Relaxed structures from a DFT study of an O vacancy holding one H in amorphous InGaZnO4 (cooled at 3 K/ps)

They can include metastable forms and reference structures, such as a clean host or a free molecule. Learned potentials proposed many of the starting structures, and made any amorphous part.

A periodic cell (Ga24HIn24O95Zn24, charge +1), relaxed in r2SCAN:
168
Lattice="12.8569 0 0 0 12.8569 0 0 0 12.8569" pbc="T T T"
O 3.886 0.015 0.054
Ga 2.374 1.085 0.078
Ga 9.653 7.368 0.086
O 9.776 9.171 0.213
In 8.04 3.028 0.256
Zn 2.434 11.115 0.261
O 1.097 12.563 0.253
Zn 10.343 0.117 0.529
O 4.214 7.234 0.745
O 6.728 9.382 0.666
O 10.985 6.313 0.81
O 6.352 4.56 0.866
Zn 4.558 9.131 0.9
O 8.039 6.891 1.001
In 5.573 0.763 1.065
O 0.07 8.944 1.055
Zn 12.758 2.922 1.247
Ga 4.535 4.197 1.186
Zn 12.761 7.048 1.223
Zn 7.534 11.139 1.236
In 11.078 10.203 1.46
O 11.614 1.198 1.647
O 1.608 1.907 1.625
O 7.296 1.737 1.728
O 4.365 2.424 1.689
O 9.349 4.003 1.708
O 9.346 11.757 1.752
O 2.883 10.373 2.016
Ga 6.924 8.19 2.144
O 6.078 11.952 2.225
In 0.445 0.154 2.311
Zn 10.331 2.426 2.448
Ga 10.873 5.238 2.354
O 3.488 5.037 2.495
In 7.784 5.264 2.461
In 1.282 9.306 2.741
O 12.797 11.074 2.733
O 2.218 7.416 2.784
O 5.168 8.946 2.772
O 11.803 3.692 2.875
O 12.665 6.159 2.993
In 4.286 6.984 2.977
Ga 1.717 5.651 3.233
O 6.389 6.649 3.172
O 8.168 9.005 3.21
In 4.524 11.036 3.194
In 2.951 2.2 3.273
O 10.897 9.349 3.354
Ga 7.365 2.208 3.47
O 9.609 6.012 3.534
Zn 9.437 12.588 3.474
O 3.536 0.065 3.588
O 9.15 1.699 3.802
Zn 9.758 7.946 3.825
O 7.048 3.952 3.928
O 1.664 3.913 4.016
O 0.962 0.967 4.287
Ga 7.712 9.998 4.641
O 6.402 1.241 4.671
In 11.889 10.543 4.7
O 11.026 12.498 4.683
Zn 12.73 3.687 4.772
O 0.549 8.883 4.77
H 1.639 6.273 4.892
O 5.933 10.666 4.873
O 8.422 11.689 4.868
Zn 6.145 5.356 5.02
O 3.793 2.631 5.149
O 4.272 6.017 5.062
In 12.717 6.863 5.202
In 2.513 12.606 5.327
Zn 3.05 4.415 5.41
O 3.253 10.456 5.366
Ga 12.413 0.568 5.465
Zn 9.705 2.429 5.466
Zn 9.602 5.795 5.583
O 10.729 7.415 5.621
O 0.77 11.448 5.61
O 11.732 2.322 5.698
Ga 5.45 2.325 5.835
In 6.652 12.368 5.949
O 8.265 8.998 6.079
Ga 1.633 9.742 6.054
O 7.593 6.196 6.18
O 12.703 5.035 6.287
O 5.322 8.247 6.311
Ga 4.79 9.972 6.265
O 9.487 4.074 6.377
Zn 9.738 12.072 6.467
O 5.878 3.952 6.6
Ga 3.97 6.851 6.739
O 11.032 10.592 6.73
O 2.561 8.093 6.806
Ga 7.033 7.819 6.884
Zn 10.11 8.854 6.921
O 9.572 1.196 7.055
O 5.902 1.091 7.166
O 2.86 0.306 7.251
O 12.353 0.252 7.345
O 2.914 5.065 7.255
In 7.786 4.484 7.526
O 5.389 11.15 7.508
O 8.052 11.883 7.537
O 0.696 9.781 7.701
In 11.295 2.217 7.815
Zn 4.546 4.128 8.087
In 0.981 4.906 8.091
O 5.128 6.339 8.126
Ga 12.363 11.249 8.078
Zn 1.309 0.935 8.161
In 7.889 0.997 8.367
Ga 1.673 8.341 8.436
O 0.422 2.704 8.478
In 4.475 0.469 8.622
O 7.333 8.387 8.616
O 0.603 6.923 8.69
O 10.249 8.211 8.707
O 7.535 2.946 8.861
In 7.009 10.649 8.918
O 3.83 2.479 8.958
O 8.711 5.641 8.976
O 2.888 9.399 9.303
O 1.016 12.185 9.299
Ga 8.739 7.407 9.367
Zn 11.74 7.313 9.54
O 6.341 12.798 9.637
O 10.634 2.952 9.701
O 11.472 11.154 9.682
Ga 5.085 6.369 9.949
Ga 2.308 11.029 9.877
O 5.142 4.52 10.12
O 8.858 0.524 10.219
O 1.429 4.556 10.233
O 3.75 12.112 10.202
Zn 9.809 4.707 10.319
O 11.57 5.575 10.441
Zn 6.771 3.51 10.503
O 5.715 10.01 10.497
O 8.408 10.307 10.513
In 0.224 2.723 10.654
In 3.332 3.512 10.71
O 3.499 7.035 10.707
Zn 4.11 8.885 10.728
Ga 10.202 1.571 10.866
O 11.959 1.05 11.035
In 10.369 9.912 10.978
O 11.827 8.438 11.103
Ga 7.27 0.46 11.168
O 6.239 7.1 11.154
O 8.898 7.493 11.227
In 12.733 12.009 11.236
O 2.089 1.979 11.39
O 1.375 10.463 11.441
Ga 0.192 5.408 11.496
Ga 4.957 11.525 11.51
O 8.241 4.435 11.552
In 7.256 8.93 11.573
O 6.561 2.034 11.837
Zn 0.55 8.808 12.001
Zn 7.064 5.861 12.344
O 3.939 10.138 12.285
O 12.717 3.839 12.444
Ga 3.099 6.42 12.432
O 6.536 12.147 12.394
O 3.506 4.596 12.524
O 1.174 6.685 12.467
O 11.191 11.411 12.529
O 9.554 1.671 12.572

A periodic cell (Ga24HIn24O95Zn24, charge +1), relaxed in HSE06:
168
Lattice="12.8569 0 0 0 12.8569 0 0 0 12.8569" pbc="T T T"
O 3.858 0.045 0.082
Ga 2.357 1.114 0.102
Ga 9.65 7.366 0.081
O 9.817 9.161 0.208
In 8.034 3.021 0.255
Zn 2.475 11.176 0.268
O 1.083 12.594 0.264
Zn 10.344 0.123 0.541
O 6.745 9.38 0.641
O 4.186 7.257 0.743
O 10.978 6.315 0.812
O 6.34 4.561 0.865
Zn 4.557 9.143 0.888
O 8.039 6.892 0.986
In 5.555 0.776 1.056
O 0.066 8.934 1.077
Ga 4.526 4.199 1.195
Zn 12.762 7.035 1.22
Zn 7.521 11.15 1.224
Zn 12.756 2.93 1.26
In 11.08 10.207 1.468
O 11.608 1.205 1.665
O 7.267 1.752 1.728
O 1.601 1.91 1.657
O 4.351 2.432 1.708
O 9.326 4.007 1.705
O 9.341 11.763 1.753
O 2.885 10.395 2.022
Ga 6.922 8.199 2.126
O 6.058 11.964 2.199
In 0.43 0.156 2.312
Ga 10.842 5.237 2.34
In 7.761 5.27 2.445
Zn 10.323 2.439 2.456
O 3.482 5.072 2.481
In 1.295 9.313 2.735
O 12.804 11.077 2.73
O 2.234 7.439 2.819
O 5.171 8.964 2.753
O 11.784 3.713 2.872
O 12.686 6.156 2.993
In 4.29 7.003 2.966
O 6.379 6.664 3.138
Ga 1.733 5.664 3.241
O 8.154 9.012 3.202
In 4.529 11.05 3.187
In 2.954 2.179 3.291
O 10.873 9.393 3.365
Ga 7.363 2.213 3.471
O 9.589 6.027 3.505
Zn 9.431 12.584 3.486
O 3.551 0.058 3.636
O 9.147 1.703 3.804
Zn 9.756 7.963 3.811
O 7.035 3.959 3.905
O 1.672 3.915 4.013
O 0.961 0.936 4.292
Ga 7.705 9.999 4.635
O 6.437 1.245 4.697
In 11.905 10.549 4.698
O 11.031 12.493 4.691
Zn 12.738 3.698 4.781
O 0.549 8.879 4.759
H 1.648 6.277 4.907
O 5.929 10.674 4.862
O 8.412 11.684 4.879
Zn 6.138 5.338 5.029
O 3.817 2.638 5.134
O 4.276 6.02 5.063
In 12.715 6.858 5.172
In 2.506 12.58 5.345
Zn 3.058 4.411 5.405
O 3.25 10.446 5.392
Ga 12.41 0.569 5.466
Zn 9.718 2.411 5.484
Zn 9.573 5.8 5.549
O 10.735 7.402 5.587
O 0.778 11.426 5.612
O 11.746 2.321 5.718
Ga 5.456 2.314 5.843
In 6.65 12.358 5.962
O 8.265 8.989 6.057
Ga 1.631 9.719 6.054
O 7.58 6.192 6.185
O 9.45 4.078 6.334
O 12.717 5.052 6.285
O 5.324 8.241 6.318
Ga 4.799 9.963 6.255
Zn 9.738 12.058 6.47
O 5.887 3.937 6.607
Ga 3.968 6.847 6.736
O 11.038 10.582 6.726
O 2.564 8.089 6.822
Ga 7.038 7.82 6.873
Zn 10.123 8.834 6.899
O 9.589 1.189 7.075
O 2.873 0.32 7.249
O 5.892 1.07 7.167
O 12.366 0.234 7.34
O 2.905 5.049 7.25
In 7.796 4.471 7.52
O 5.43 11.117 7.494
O 8.054 11.892 7.546
O 0.69 9.769 7.698
In 11.317 2.171 7.836
Zn 4.546 4.136 8.089
In 0.986 4.911 8.083
O 5.094 6.329 8.137
Ga 12.361 11.231 8.083
Zn 1.313 0.917 8.166
In 7.897 0.991 8.371
Ga 1.665 8.339 8.441
O 0.421 2.69 8.494
In 4.474 0.495 8.633
O 7.353 8.385 8.598
O 0.619 6.91 8.706
O 10.254 8.15 8.666
O 7.52 2.931 8.84
In 7.027 10.634 8.907
O 3.84 2.485 8.98
O 8.686 5.624 8.983
O 2.849 9.397 9.339
O 1.018 12.176 9.311
Ga 8.746 7.393 9.357
Zn 11.747 7.306 9.545
O 6.337 12.792 9.636
O 10.617 2.936 9.683
O 11.473 11.165 9.688
Ga 2.306 11.036 9.907
Ga 5.081 6.358 9.957
O 5.139 4.517 10.134
O 8.849 0.535 10.225
O 1.424 4.544 10.224
O 3.765 12.108 10.192
Zn 9.811 4.698 10.31
Zn 6.777 3.506 10.491
O 11.562 5.583 10.472
O 5.73 9.989 10.472
O 8.417 10.282 10.502
In 0.244 2.709 10.66
In 3.329 3.523 10.714
O 3.509 7.03 10.723
Zn 4.101 8.883 10.73
Ga 10.2 1.575 10.867
O 11.958 1.052 11.017
In 10.373 9.932 10.993
O 6.247 7.094 11.143
O 11.849 8.489 11.062
Ga 7.26 0.472 11.161
O 8.907 7.496 11.217
In 12.729 12.018 11.243
O 2.099 1.999 11.408
Ga 0.196 5.391 11.493
O 1.379 10.5 11.475
Ga 4.995 11.501 11.46
O 8.238 4.419 11.557
In 7.26 8.913 11.554
O 6.563 2.037 11.837
Zn 0.53 8.848 12.025
Zn 7.068 5.851 12.338
O 3.959 10.162 12.271
O 12.727 3.82 12.436
Ga 3.09 6.416 12.439
O 6.522 12.156 12.376
O 3.507 4.598 12.526
O 1.168 6.661 12.473
O 11.198 11.415 12.538
O 9.554 1.674 12.571
